Relaxed structures: Cmcm Sr2Ta2O7(010) on Fm-3m CaSe(100)

3 cells of Sr2Ta2O7(010) on 4 of CaSe(100), with [001] along [001]; the film is strained by +4.1% and −0.2% in the plane and −1.3% along its normal. The learned potential PET-MAD placed the film on the substrate, for up to three pairs of terminations. DFT then relaxed up to 6 Å on each side of the interface, with the rest of the substrate held and the rest of the film rigid, and the same atoms of each slab alone.

The interface (28 Ca, 84 O, 28 Se, 24 Sr and 24 Ta atoms), relaxed in r2SCAN+rVV10:
188
Lattice="4.1864 4.1864 0 -8.3727 8.3727 0 0 0 60.48" pbc="T T F"
Se -2.093 2.092 7.835
Se 2.094 2.092 7.835
Se -6.279 6.279 7.835
Se -2.093 6.279 7.835
Ca 0.001 -0.001 7.947
Ca -4.186 4.185 7.947
Ca 0.001 4.185 7.947
Ca -4.186 8.372 7.947
Ca -2.093 2.093 10.8
Ca 2.094 2.093 10.8
Se -0.002 4.186 10.842
Se 4.185 4.186 10.842
Ca -6.279 6.279 10.8
Ca -2.093 6.279 10.8
Se -4.188 8.372 10.842
Se -0.002 8.372 10.842
Ca 0 0 13.779
Se -2.093 2.093 13.779
Se 2.093 2.093 13.779
Ca -4.186 4.186 13.779
Ca 0 4.186 13.779
Se -6.28 6.28 13.779
Se -2.093 6.279 13.779
Ca -4.186 8.373 13.779
Se 0 0 16.739
Ca -2.093 2.093 16.739
Ca 2.093 2.093 16.739
Se -4.186 4.186 16.739
Se 0 4.186 16.739
Ca -6.28 6.279 16.739
Ca -2.093 6.279 16.739
Se -4.186 8.373 16.739
Ca 0 0 19.7
Se -2.093 2.093 19.7
Se 2.093 2.093 19.7
Ca -4.186 4.186 19.7
Ca 0 4.186 19.7
Se -6.28 6.28 19.7
Se -2.093 6.279 19.7
Ca -4.186 8.373 19.7
Ca 2.05 2.09 22.649
Se 0.022 4.208 22.627
Ca -2.096 6.236 22.65
Ca -6.263 6.295 22.63
Se -4.171 8.388 22.645
Ca -2.071 2.115 22.67
Se -0.033 8.359 22.663
Se -4.2 12.526 22.664
Ca -4.122 8.437 25.492
Se 1.998 2.04 25.593
Se -2.011 2.174 25.598
Ca 0.097 4.283 25.593
Se -2.145 6.183 25.594
Se -6.224 6.334 25.6
Ca -0.128 8.314 25.633
Ca -4.244 12.43 25.632
O 0.178 4.36 28.013
O -0.6 8.737 28.135
O -3.817 11.955 28.137
O -3.026 7.142 28.446
O -5.41 9.527 28.444
Sr 0.522 1.921 28.553
Sr -2.261 4.702 28.555
Sr -5.474 7.08 28.579
O -1.978 2.201 28.667
Ta 1.052 5.233 29.436
Ta -1.741 8.009 29.409
Ta -4.545 10.812 29.409
O -2.896 9.657 29.719
O 2.246 3.639 29.756
O -0.54 6.428 29.756
O -0.183 3.997 30.929
O -0.632 8.99 31.022
O -3.564 11.92 31.023
O -2.829 7.044 31.144
O -5.509 9.722 31.143
O 1.896 6.077 31.242
Ta -1.128 3.052 32.27
Ta -3.858 5.902 32.272
Ta -6.651 8.695 32.272
Sr -3.127 9.426 32.339
Sr 2.386 3.761 32.357
Sr -0.42 6.567 32.357
O 0.323 1.714 32.497
O -2.466 4.503 32.497
O -5.345 7.208 32.476
O -0.059 4.123 33.771
O 2.039 6.215 33.769
O -2.85 6.914 33.771
O -0.752 9.005 33.769
O -5.641 9.705 33.771
O -3.543 11.796 33.769
O 2.384 3.774 35.032
O -0.407 6.565 35.032
O -3.198 9.356 35.032
Sr 0.289 1.683 35.18
Sr -2.502 4.474 35.18
Sr -5.293 7.265 35.18
Ta 0.989 5.17 35.265
Ta -1.802 7.961 35.265
Ta -4.593 10.752 35.265
O -0.062 4.099 36.455
O 2.044 6.241 36.452
O -2.853 6.89 36.455
O -0.747 9.032 36.452
O -5.644 9.681 36.455
O -3.538 11.823 36.452
O 0.292 1.683 37.754
O -2.499 4.474 37.754
O -5.29 7.265 37.754
Ta -1.105 3.08 38.064
Ta -3.896 5.871 38.064
Ta -6.687 8.662 38.064
O -2.072 2.097 39.323
O -0.137 4.061 39.325
O -4.863 4.888 39.323
O -2.928 6.851 39.325
O -7.654 7.679 39.323
O -5.719 9.642 39.325
Sr 2.385 3.777 39.461
Sr -0.406 6.568 39.461
Sr -3.197 9.359 39.461
Sr -1.105 3.077 41.496
Sr -3.896 5.867 41.496
Sr -6.687 8.658 41.496
O 1.418 2.793 41.634
O 3.352 4.756 41.636
O -1.373 5.584 41.634
O 0.561 7.547 41.636
O -4.164 8.375 41.634
O -2.23 10.338 41.636
Ta 2.383 3.775 42.895
Ta -0.408 6.565 42.895
Ta -3.199 9.356 42.895
O 0.991 5.172 43.204
O -1.8 7.963 43.204
O -4.591 10.754 43.204
O 1.349 2.752 44.507
O 3.425 4.797 44.506
O -1.442 5.543 44.507
O 0.634 7.588 44.506
O -4.233 8.334 44.507
O -2.157 10.379 44.506
Ta 0.291 1.682 45.694
Ta -2.5 4.473 45.694
Ta -5.291 7.264 45.694
Sr 0.988 5.171 45.779
Sr -1.803 7.962 45.779
Sr -4.594 10.753 45.779
O -1.102 3.078 45.926
O -3.893 5.869 45.926
O -6.684 8.66 45.926
O 1.336 2.728 47.191
O 3.434 4.819 47.189
O -1.455 5.519 47.191
O 0.644 7.61 47.189
O -4.246 8.31 47.191
O -2.147 10.401 47.189
O 0.989 5.17 48.452
O -1.802 7.96 48.452
O -4.593 10.751 48.452
Sr -1.098 3.083 48.631
Sr -3.889 5.874 48.631
Sr -6.68 8.665 48.631
Ta 2.389 3.777 48.676
Ta -0.402 6.568 48.676
Ta -3.193 9.359 48.676
O 1.349 2.739 49.894
O 3.43 4.822 49.884
O -1.441 5.53 49.894
O 0.639 7.612 49.884
O -4.232 8.321 49.894
O -2.152 10.403 49.884
O -1.101 3.081 51.206
O -3.892 5.872 51.206
O -6.683 8.662 51.206
Ta 0.291 1.68 51.597
Ta -2.5 4.471 51.597
Ta -5.291 7.262 51.597
Sr 0.98 5.168 52.166
Sr -1.811 7.959 52.166
Sr -4.602 10.749 52.166
O 1.331 2.722 52.684
O 3.429 4.819 52.67
O -1.46 5.513 52.684
O 0.638 7.61 52.67
O -4.25 8.303 52.684
O -2.153 10.401 52.67

The strained slab of Cmcm Sr2Ta2O7(010) alone (84 O, 24 Sr and 24 Ta atoms), relaxed in r2SCAN+rVV10:
132
Lattice="4.1864 4.1864 0 -8.3727 8.3727 0 0 0 38.4" pbc="T T F"
O 1.719 5.899 6.942
O -1.071 8.689 6.942
O -3.862 11.48 6.941
O -0.36 3.819 7.175
O -3.152 6.61 7.175
O -5.942 9.401 7.175
Sr -0.098 1.291 7.527
Sr -2.888 4.082 7.531
Sr -5.679 6.873 7.526
Ta 0.728 4.908 8.135
Ta -2.062 7.699 8.135
Ta -4.853 10.49 8.135
O 2.269 3.657 8.522
O -0.523 6.447 8.522
O -3.312 9.24 8.522
O 2.083 6.263 9.747
O -0.706 9.052 9.747
O -3.499 11.844 9.747
O -0.021 4.156 9.958
O -2.812 6.948 9.957
O -5.603 9.738 9.958
Ta -1.146 3.032 11.063
Sr 2.327 3.715 11.104
Ta -3.937 5.823 11.063
Sr -0.464 6.507 11.104
Ta -6.728 8.614 11.062
Sr -3.255 9.298 11.104
O 0.266 1.653 11.274
O -2.524 4.445 11.275
O -5.316 7.234 11.274
O -0.069 4.111 12.549
O 2.029 6.202 12.548
O -2.86 6.902 12.549
O -0.762 8.993 12.548
O -5.651 9.693 12.549
O -3.553 11.784 12.548
O 2.374 3.761 13.81
O -0.416 6.552 13.81
O -3.207 9.343 13.81
Sr 0.28 1.67 13.958
Sr -2.511 4.461 13.958
Ta 0.979 5.157 14.043
Sr -5.302 7.252 13.958
Ta -1.812 7.948 14.043
Ta -4.603 10.739 14.043
O -0.072 4.087 15.233
O 2.034 6.228 15.231
O -2.863 6.877 15.233
O -0.757 9.019 15.231
O -5.654 9.668 15.233
O -3.548 11.81 15.231
O 0.282 1.671 16.533
O -2.509 4.462 16.533
O -5.3 7.253 16.533
Ta -1.115 3.067 16.843
Ta -3.906 5.858 16.843
Ta -6.697 8.649 16.843
O -2.082 2.084 18.102
O -0.147 4.048 18.103
O -4.873 4.875 18.102
O -2.938 6.839 18.103
O -7.664 7.666 18.102
O -5.729 9.63 18.103
Sr 2.375 3.764 18.239
Sr -0.416 6.555 18.239
Sr -3.207 9.346 18.239
Sr -1.115 3.064 20.274
Sr -3.905 5.855 20.274
Sr -6.696 8.646 20.274
O 1.408 2.78 20.413
O 3.342 4.744 20.415
O -1.383 5.571 20.413
O 0.551 7.535 20.415
O -4.174 8.362 20.413
O -2.24 10.326 20.415
Ta 2.373 3.762 21.673
Ta -0.418 6.553 21.673
Ta -3.209 9.344 21.673
O 0.981 5.16 21.983
O -1.81 7.95 21.983
O -4.601 10.741 21.983
O 1.339 2.74 23.286
O 3.415 4.784 23.285
O -1.452 5.53 23.286
O 0.624 7.575 23.285
O -4.243 8.321 23.286
O -2.167 10.366 23.285
Ta 0.281 1.669 24.472
Ta -2.51 4.46 24.472
Ta -5.301 7.251 24.472
Sr 0.978 5.159 24.557
Sr -1.813 7.95 24.557
Sr -4.604 10.741 24.557
O -1.112 3.065 24.704
O -3.903 5.856 24.704
O -6.694 8.647 24.704
O 1.326 2.715 25.969
O 3.425 4.806 25.968
O -1.465 5.506 25.969
O 0.634 7.597 25.968
O -4.255 8.297 25.969
O -2.157 10.388 25.968
O 0.979 5.157 27.23
O -1.812 7.948 27.23
O -4.603 10.739 27.23
Sr -1.108 3.07 27.41
Sr -3.898 5.861 27.41
Sr -6.689 8.652 27.41
Ta 2.379 3.764 27.454
Ta -0.412 6.555 27.454
Ta -3.203 9.346 27.454
O 1.34 2.727 28.672
O 3.42 4.809 28.662
O -1.451 5.518 28.672
O 0.629 7.6 28.662
O -4.242 8.308 28.672
O -2.162 10.391 28.662
O -1.111 3.068 29.984
O -3.902 5.859 29.984
O -6.693 8.65 29.984
Ta 0.281 1.667 30.375
Ta -2.51 4.458 30.375
Ta -5.301 7.249 30.375
Sr 0.97 5.155 30.944
Sr -1.821 7.946 30.944
Sr -4.612 10.737 30.944
O 3.419 4.806 31.449
O 0.628 7.597 31.449
O -2.163 10.388 31.449
O 1.322 2.709 31.462
O -1.469 5.5 31.462
O -4.26 8.291 31.462
